Relaxed structures from a DFT study of the Σ11 (113)[1-10] symmetric tilt grain boundary in rock-salt HfN

They can include metastable forms and reference structures, such as a clean host or a free molecule. Learned potentials proposed many of the starting structures, and made any amorphous part.

One form of the boundary (HfN), relaxed in r2SCAN:
{"group": "Cmc2_1", "cell": {"a": 3.2, "b": 10.613, "c": 26.291}, "sites": [["Hf", "4a", 0, 0.0348, 0.6467], ["Hf", "4a", 0, 0.0751, 0.7814], ["Hf", "4a", 0, 0.114, 0.4353], ["Hf", "4a", 0, 0.1571, 0.9882], ["Hf", "4a", 0, 0.2119, 0.2168], ["Hf", "4a", 0, 0.2983, 0.5928], ["Hf", "4a", 0, 0.3447, 0.8278], ["Hf", "4a", 0, 0.3853, 0.3823], ["Hf", "4a", 0, 0.4322, 0.0383], ["N", "4a", 0, 0.023, 0.36], ["N", "4a", 0, 0.0642, 0.0674], ["N", "4a", 0, 0.1499, 0.71], ["N", "4a", 0, 0.2054, 0.514], ["N", "4a", 0, 0.2508, 0.9087], ["N", "4a", 0, 0.2947, 0.3045], ["N", "4a", 0, 0.3376, 0.1149], ["N", "4a", 0, 0.3962, 0.6678], ["N", "4a", 0, 0.4761, 0.4599]]}

One form of the boundary (36 Hf and 36 N atoms), relaxed in r2SCAN:
72
Lattice="3.1999 0 0 0 10.6128 0 0 0 26.1607" pbc="T T T"
Hf 1.6 1.545 0.376
Hf 0 6.829 0.363
N 1.6 8.309 1.006
N 0 2.952 1.113
Hf 1.6 4.434 1.715
Hf 0 9.748 1.7
N 1.6 0.543 2.461
N 0 5.846 2.451
Hf 1.6 7.296 3.086
Hf 0 2.004 3.2
N 0 8.758 3.693
N 1.6 3.4 3.831
Hf 0 4.801 4.553
Hf 1.6 10.117 4.599
N 1.6 6.319 4.935
N 0 0.955 5.113
N 1.6 8.877 6.235
Hf 1.6 2.218 6.281
Hf 0 7.331 6.267
N 1.6 6.203 7.514
Hf 0 4.636 7.815
Hf 1.6 9.88 8.007
N 1.6 3.265 8.562
N 0 8.532 8.764
Hf 0 1.766 9.13
Hf 1.6 7.096 9.374
N 0 5.641 10.027
N 1.6 0.362 10.051
Hf 1.6 4.185 10.623
Hf 0 9.569 10.756
N 0 2.776 11.326
N 1.6 8.093 11.425
Hf 1.6 1.352 12.03
Hf 0 6.656 12.144
N 1.6 5.176 12.704
N 0 10.526 12.768
Hf 0 3.783 13.443
Hf 1.6 9.068 13.457
N 1.6 2.304 14.086
N 0 7.66 14.194
Hf 0 0.865 14.781
Hf 1.6 6.179 14.795
N 0 4.766 15.532
N 1.6 10.069 15.542
Hf 1.6 3.316 16.166
Hf 0 8.608 16.281
N 0 1.855 16.773
N 1.6 7.212 16.911
Hf 0 5.812 17.633
Hf 1.6 0.496 17.679
N 1.6 4.294 18.015
N 0 9.657 18.193
N 1.6 1.736 19.316
Hf 0 3.282 19.347
Hf 1.6 8.395 19.362
N 1.6 4.409 20.595
Hf 0 5.977 20.895
Hf 1.6 0.733 21.087
N 1.6 7.348 21.642
N 0 2.081 21.844
Hf 0 8.847 22.21
Hf 1.6 3.517 22.454
N 0 4.972 23.108
N 1.6 10.251 23.131
Hf 1.6 6.428 23.704
Hf 0 1.044 23.836
N 0 7.837 24.407
N 1.6 2.52 24.506
Hf 1.6 9.261 25.11
Hf 0 3.957 25.224
N 0 0.087 25.849
N 1.6 5.437 25.784

One form of the boundary (36 Hf and 36 N atoms), relaxed in r2SCAN:
72
Lattice="3.1999 0 0 0 10.6128 0 0 0 26.1115" pbc="T T T"
Hf 0 3.984 0.374
Hf 1.6 9.281 0.414
N 0 0.143 1.035
N 1.6 5.418 1.079
Hf 0 6.864 1.745
Hf 1.6 1.565 1.758
N 0 3.016 2.44
N 1.6 8.279 2.457
Hf 0 9.75 3.041
Hf 1.6 4.448 3.168
N 1.6 0.565 3.804
N 0 5.865 3.866
Hf 0 2.059 4.539
Hf 1.6 7.277 4.541
N 0 8.763 5.043
N 1.6 3.417 5.302
Hf 1.6 10.116 5.873
Hf 0 4.775 6.094
N 0 0.96 6.348
N 1.6 6.348 6.448
N 1.6 8.913 7.554
Hf 1.6 2.056 7.67
Hf 0 7.46 7.702
N 0 0.804 8.879
Hf 0 4.58 9.318
Hf 1.6 9.969 9.314
N 1.6 3.187 9.936
N 0 8.566 10.048
Hf 1.6 7.046 10.642
Hf 0 1.849 10.692
N 1.6 0.353 11.421
N 0 5.673 11.398
Hf 1.6 4.253 12.023
Hf 0 9.504 12.094
N 1.6 8.064 12.723
N 0 2.789 12.77
Hf 0 6.628 13.43
Hf 1.6 1.332 13.47
N 1.6 5.195 14.135
N 0 10.469 14.09
Hf 0 3.748 14.801
Hf 1.6 9.048 14.813
N 1.6 2.334 15.513
N 0 7.596 15.495
Hf 0 0.863 16.097
Hf 1.6 6.165 16.224
N 0 4.748 16.922
N 1.6 10.048 16.859
Hf 1.6 3.336 17.596
Hf 0 8.554 17.595
N 0 1.85 18.099
N 1.6 7.196 18.358
Hf 1.6 0.497 18.928
Hf 0 5.838 19.15
N 0 9.652 19.403
N 1.6 4.265 19.504
N 1.6 1.7 20.609
Hf 1.6 8.557 20.726
Hf 0 3.153 20.758
N 0 9.809 21.935
Hf 1.6 0.644 22.369
Hf 0 6.033 22.373
N 1.6 7.426 22.991
N 0 2.047 23.104
Hf 1.6 3.567 23.698
Hf 0 8.764 23.748
N 0 4.94 24.453
N 1.6 10.26 24.477
Hf 0 1.109 25.15
Hf 1.6 6.36 25.079
N 1.6 2.549 25.779
N 0 7.824 25.826

One form of the boundary (HfN), relaxed in r2SCAN:
{"group": "Cmc2_1", "cell": {"a": 3.2, "b": 10.613, "c": 26.559}, "sites": [["Hf", "4a", 0, 0.0834, 0.5394], ["Hf", "4a", 0, 0.104, 0.8809], ["Hf", "4a", 0, 0.165, 0.3298], ["Hf", "4a", 0, 0.1904, 0.0899], ["Hf", "4a", 0, 0.2821, 0.7015], ["Hf", "4a", 0, 0.3547, 0.4881], ["Hf", "4a", 0, 0.3725, 0.9347], ["Hf", "4a", 0, 0.4464, 0.2808], ["Hf", "4a", 0, 0.4573, 0.1444], ["N", "4a", 0, 0.0101, 0.9614], ["N", "4a", 0, 0.0971, 0.1656], ["N", "4a", 0, 0.1768, 0.6174], ["N", "4a", 0, 0.261, 0.4115], ["N", "4a", 0, 0.2833, 0.0127], ["N", "4a", 0, 0.3519, 0.2128], ["N", "4a", 0, 0.362, 0.7719], ["N", "4a", 0, 0.4491, 0.5661], ["N", "4a", 0, 0.4644, 0.8636]]}

One form of the boundary (HfN), relaxed in r2SCAN:
{"group": "Cmc2_1", "cell": {"a": 3.2, "b": 10.613, "c": 26.559}, "sites": [["Hf", "4a", 0, 0.0408, 0.697], ["Hf", "4a", 0, 0.0532, 0.5662], ["Hf", "4a", 0, 0.1345, 0.355], ["Hf", "4a", 0, 0.1377, 0.9074], ["Hf", "4a", 0, 0.1979, 0.1297], ["Hf", "4a", 0, 0.3187, 0.5104], ["Hf", "4a", 0, 0.3263, 0.7537], ["Hf", "4a", 0, 0.405, 0.3008], ["Hf", "4a", 0, 0.4103, 0.9585], ["N", "4a", 0, 0.0428, 0.986], ["N", "4a", 0, 0.0455, 0.2791], ["N", "4a", 0, 0.1574, 0.6345], ["N", "4a", 0, 0.2245, 0.4324], ["N", "4a", 0, 0.2289, 0.8318], ["N", "4a", 0, 0.3156, 0.0368], ["N", "4a", 0, 0.403, 0.68], ["N", "4a", 0, 0.4124, 0.5818], ["N", "4a", 0, 0.497, 0.3804]]}

The cleaved cell (18 Hf and 18 N atoms, net moment 0.3 μB), relaxed in r2SCAN with forces of up to 0.12 eV/Å left:
36
Lattice="3.1999 0 0 1.5999 5.3064 0 0 0 39.2913" pbc="T T F"
Hf 2.398 1.903 7.477
N 0.798 0.488 7.957
Hf 3.998 4.391 8.619
N 2.398 2.881 9.375
Hf 0.798 1.426 10.065
N 3.998 5.269 10.731
Hf 2.398 3.823 11.379
N 0.798 2.404 12.094
Hf 2.398 0.969 12.79
N 2.398 4.801 13.466
Hf 3.998 3.353 14.129
N 2.398 1.956 14.88
Hf 0.798 0.498 15.555
N 3.998 4.367 16.138
Hf 2.398 3.001 16.968
N 0.798 1.528 17.524
N 2.398 4.228 18.634
Hf 2.398 0.382 18.808
Hf 2.398 3.418 20.506
N 3.998 4.811 21.109
Hf 0.798 0.967 21.742
N 2.398 2.384 22.566
Hf 3.998 3.848 23.157
N 2.398 5.273 23.849
Hf 2.398 1.41 24.542
N 3.998 2.868 25.223
Hf 2.398 4.299 25.944
N 2.398 0.487 26.559
Hf 0.798 1.9 27.301
N 2.398 3.283 28.011
Hf 3.998 4.769 28.556
N 0.798 0.923 29.381
Hf 2.398 2.406 30.152
N 3.998 3.809 30.637
Hf 0.798 0.03 31.308
N 2.398 1.179 31.814
